Relaxed structures: GaAs0.25Sb0.75/Al0.75Ga0.25Sb on GaSb(001)

Each layer is strained to the substrate's lattice, and an alloy is one quasirandom cell.

A superlattice of the two layers (Al19As6Ga29Sb42), relaxed in r2SCAN:
96
Lattice="8.6394 0 0 0 8.6394 0 0 0 36.2555" pbc="T T T"
Ga 0.006 4.327 0.647
Ga 4.313 4.298 0.7
Ga 0.102 8.635 0.738
Ga 4.213 0.025 0.787
As 2.133 0.015 2.204
Sb 6.501 0.01 2.186
Sb 2.135 4.313 2.191
Sb 6.504 4.306 2.187
Ga 2.147 6.577 3.607
Ga 2.067 2.074 3.656
Ga 6.588 2.151 3.726
Ga 6.486 6.483 3.678
As 0.019 2.14 5.121
Sb 4.314 2.141 5.11
Sb 0.012 6.493 5.17
Sb 4.303 6.496 5.16
Ga 0.001 0.12 6.587
Ga 0.013 4.194 6.568
Ga 4.307 4.288 6.637
Ga 4.321 0.029 6.666
Sb 2.145 0.049 8.141
Sb 6.497 0.05 8.143
Sb 2.146 4.262 8.137
Sb 6.493 4.268 8.144
Ga 2.142 6.474 9.562
Ga 6.498 6.494 9.593
Ga 2.161 2.156 9.742
Ga 6.476 2.14 9.762
As 0.017 2.14 11.086
As 4.299 2.143 11.093
Sb 0.018 6.491 11.098
Sb 4.302 6.489 11.093
Ga 0.087 0.107 12.541
Ga 0.005 4.207 12.458
Ga 4.316 4.195 12.491
Ga 4.222 0.12 12.558
As 2.14 0.066 13.979
Sb 6.489 0.056 13.988
Sb 2.142 4.277 13.985
Sb 6.5 4.258 13.99
Ga 2.152 6.589 15.336
Ga 6.484 6.481 15.419
Ga 2.079 2.075 15.487
Ga 6.583 2.151 15.585
Sb 0.021 6.499 16.913
Sb 4.299 6.497 16.907
As 0.033 2.137 16.962
Sb 4.307 2.143 16.969
Al 0.029 4.217 18.348
Al 0.006 0.099 18.392
Ga 4.29 4.329 18.437
Al 4.32 8.629 18.495
Sb 6.494 4.311 19.916
Sb 2.137 0.009 19.991
Sb 6.508 0.012 19.983
Sb 2.143 4.31 19.973
Al 2.166 2.164 21.537
Al 6.474 2.178 21.516
Al 2.139 6.475 21.521
Al 6.501 6.465 21.495
Sb 4.328 6.476 23.048
Sb 4.325 2.165 23.081
Sb 8.635 2.168 23.066
Sb 8.631 6.474 23.08
Al 8.635 0.007 24.614
Ga 4.323 4.326 24.609
Al 8.638 4.315 24.62
Ga 4.326 8.635 24.603
Sb 2.171 4.323 26.148
Sb 2.172 0 26.15
Sb 6.467 0.007 26.158
Sb 6.469 4.318 26.155
Al 2.167 2.167 27.698
Ga 6.464 2.166 27.692
Al 2.167 6.476 27.701
Al 6.47 6.479 27.7
Sb 4.328 2.171 29.25
Sb 8.624 2.166 29.234
Sb 8.634 6.477 29.239
Sb 4.322 6.471 29.256
Al 4.325 0.003 30.786
Al 8.634 0.001 30.781
Ga 4.332 4.319 30.798
Al 8.619 4.322 30.799
Sb 2.162 0.001 32.321
Sb 2.166 4.322 32.319
Sb 6.477 8.637 32.336
Sb 6.465 4.325 32.381
Al 6.474 2.135 33.909
Al 2.162 2.163 33.861
Al 2.177 6.48 33.872
Al 6.462 6.508 33.924
Sb 0.021 2.14 35.424
Sb 4.295 2.139 35.438
Sb 0.024 6.503 35.416
Sb 4.296 6.503 35.482
